Relaxed structures from a DFT study of Br on Mo's site in Mo (Im-3m)

They can include metastable forms and reference structures, such as a clean host or a free molecule. Learned potentials proposed many of the starting structures, and made any amorphous part.

A periodic cell (BrMo215), relaxed in r2SCAN:
216
Lattice="-9.4532 9.4532 9.4532 9.4532 -9.4532 9.4532 9.4532 9.4532 -9.4532" pbc="T T T"
Mo 7.864 7.864 -7.864
Mo 6.307 6.307 -6.307
Mo 9.453 6.301 -6.301
Mo 6.301 9.453 -6.301
Mo 4.727 4.727 -4.727
Mo 7.88 4.727 -4.727
Mo 11.027 4.727 -4.727
Mo 4.727 7.88 -4.727
Mo 7.874 7.874 -4.717
Mo 4.727 11.027 -4.727
Mo 6.298 3.151 -3.151
Mo 9.453 3.15 -3.15
Mo 12.608 3.151 -3.151
Mo 3.151 6.298 -3.151
Mo 6.302 6.302 -3.155
Mo 3.15 9.453 -3.15
Mo 3.151 12.608 -3.151
Mo 3.146 3.146 -3.146
Mo 9.453 6.3 -3.149
Mo 6.3 9.453 -3.149
Mo 1.589 1.589 -1.589
Mo 4.736 1.579 -1.579
Mo 7.877 1.575 -1.575
Mo 11.029 1.575 -1.575
Mo 14.171 1.579 -1.579
Mo 1.579 4.736 -1.579
Mo 4.726 4.726 -1.573
Mo 7.877 4.727 -1.576
Mo 11.029 4.727 -1.576
Mo 1.575 7.877 -1.575
Mo 4.727 7.877 -1.576
Mo 7.878 7.878 -1.576
Mo 1.575 11.029 -1.575
Mo 4.727 11.029 -1.576
Mo 1.579 14.171 -1.579
Br 0 0 0
Mo 3.203 0 0
Mo 6.302 0 0
Mo 9.453 0 0
Mo 12.605 0 0
Mo 15.704 0 0
Mo 0 3.203 0
Mo 3.152 3.152 0
Mo 6.304 3.153 0
Mo 9.453 3.151 0
Mo 12.602 3.153 0
Mo 0 6.302 0
Mo 3.153 6.304 0
Mo 6.303 6.303 0
Mo 9.453 6.302 0
Mo 0 9.453 0
Mo 3.151 9.453 0
Mo 6.302 9.453 0
Mo 0 12.605 0
Mo 3.153 12.602 0
Mo 0 15.704 0
Mo 1.589 -1.589 1.589
Mo 4.736 -1.579 1.579
Mo 7.877 -1.575 1.575
Mo 11.029 -1.575 1.575
Mo 14.171 -1.579 1.579
Mo -1.589 1.589 1.589
Mo 1.589 1.589 1.589
Mo 4.736 1.579 1.579
Mo 7.877 1.575 1.575
Mo 11.029 1.575 1.575
Mo 14.171 1.579 1.579
Mo -1.579 4.736 1.579
Mo 1.579 4.736 1.579
Mo 4.726 4.726 1.573
Mo 7.877 4.727 1.576
Mo 11.029 4.727 1.576
Mo -1.575 7.877 1.575
Mo 1.575 7.877 1.575
Mo 4.727 7.877 1.576
Mo 7.878 7.878 1.576
Mo -1.575 11.029 1.575
Mo 1.575 11.029 1.575
Mo 4.727 11.029 1.576
Mo -1.579 14.171 1.579
Mo 1.579 14.171 1.579
Mo 3.146 -3.146 3.146
Mo -3.146 3.146 3.146
Mo 3.146 3.146 3.146
Mo 9.453 6.3 3.149
Mo 6.3 9.453 3.149
Mo 6.298 -3.151 3.151
Mo 9.453 -3.15 3.15
Mo 12.608 -3.151 3.151
Mo 0 0 3.203
Mo 3.152 0 3.152
Mo 6.304 0 3.153
Mo 9.453 0 3.151
Mo 12.602 0 3.153
Mo 0 3.152 3.152
Mo 6.298 3.151 3.151
Mo 9.453 3.15 3.15
Mo 12.608 3.151 3.151
Mo -3.151 6.298 3.151
Mo 0 6.304 3.153
Mo 3.151 6.298 3.151
Mo 6.302 6.302 3.155
Mo -3.15 9.453 3.15
Mo 0 9.453 3.151
Mo 3.15 9.453 3.15
Mo -3.151 12.608 3.151
Mo 0 12.602 3.153
Mo 3.151 12.608 3.151
Mo 4.727 -4.727 4.727
Mo 7.88 -4.727 4.727
Mo 11.027 -4.727 4.727
Mo 1.579 -1.579 4.736
Mo 4.726 -1.573 4.726
Mo 7.877 -1.576 4.727
Mo 11.029 -1.576 4.727
Mo -1.579 1.579 4.736
Mo 1.579 1.579 4.736
Mo 4.726 1.573 4.726
Mo 7.877 1.576 4.727
Mo 11.029 1.576 4.727
Mo -4.727 4.727 4.727
Mo -1.573 4.726 4.726
Mo 1.573 4.726 4.726
Mo 4.727 4.727 4.727
Mo 7.88 4.727 4.727
Mo 11.027 4.727 4.727
Mo -4.727 7.88 4.727
Mo -1.576 7.877 4.727
Mo 1.576 7.877 4.727
Mo 4.727 7.88 4.727
Mo 7.874 7.874 4.717
Mo -4.727 11.027 4.727
Mo -1.576 11.029 4.727
Mo 1.576 11.029 4.727
Mo 4.727 11.027 4.727
Mo 6.307 -6.307 6.307
Mo 9.453 -6.301 6.301
Mo 3.151 -3.151 6.298
Mo 6.302 -3.155 6.302
Mo 9.453 -3.149 6.3
Mo 0 0 6.302
Mo 3.153 0 6.304
Mo 6.303 0 6.303
Mo 9.453 0 6.302
Mo 9.453 3.149 6.3
Mo -3.151 3.151 6.298
Mo 0 3.153 6.304
Mo 3.151 3.151 6.298
Mo 6.302 3.155 6.302
Mo -6.307 6.307 6.307
Mo -3.155 6.302 6.302
Mo 0 6.303 6.303
Mo 3.155 6.302 6.302
Mo 6.307 6.307 6.307
Mo 9.453 6.301 6.301
Mo -6.301 9.453 6.301
Mo -3.149 9.453 6.3
Mo 0 9.453 6.302
Mo 3.149 9.453 6.3
Mo 6.301 9.453 6.301
Mo 7.864 -7.864 7.864
Mo 4.727 -4.727 7.88
Mo 7.874 -4.717 7.874
Mo 1.575 -1.575 7.877
Mo 4.727 -1.576 7.877
Mo 7.878 -1.576 7.878
Mo -1.575 1.575 7.877
Mo 1.575 1.575 7.877
Mo 4.727 1.576 7.877
Mo 7.878 1.576 7.878
Mo -4.727 4.727 7.88
Mo -1.576 4.727 7.877
Mo 1.576 4.727 7.877
Mo 4.727 4.727 7.88
Mo 7.874 4.717 7.874
Mo -7.864 7.864 7.864
Mo -4.717 7.874 7.874
Mo -1.576 7.878 7.878
Mo 1.576 7.878 7.878
Mo 4.717 7.874 7.874
Mo 7.864 7.864 7.864
Mo 6.301 -6.301 9.453
Mo 3.15 -3.15 9.453
Mo 6.3 -3.149 9.453
Mo 0 0 9.453
Mo 3.151 0 9.453
Mo 6.302 0 9.453
Mo 6.3 3.149 9.453
Mo -3.15 3.15 9.453
Mo 0 3.151 9.453
Mo 3.15 3.15 9.453
Mo -6.301 6.301 9.453
Mo -3.149 6.3 9.453
Mo 0 6.302 9.453
Mo 3.149 6.3 9.453
Mo 6.301 6.301 9.453
Mo 4.727 -4.727 11.027
Mo 1.575 -1.575 11.029
Mo 4.727 -1.576 11.029
Mo -1.575 1.575 11.029
Mo 1.575 1.575 11.029
Mo 4.727 1.576 11.029
Mo -4.727 4.727 11.027
Mo -1.576 4.727 11.029
Mo 1.576 4.727 11.029
Mo 4.727 4.727 11.027
Mo 3.151 -3.151 12.608
Mo 0 0 12.605
Mo 3.153 0 12.602
Mo -3.151 3.151 12.608
Mo 0 3.153 12.602
Mo 3.151 3.151 12.608
Mo 1.579 -1.579 14.171
Mo -1.579 1.579 14.171
Mo 1.579 1.579 14.171
Mo 0 0 15.704
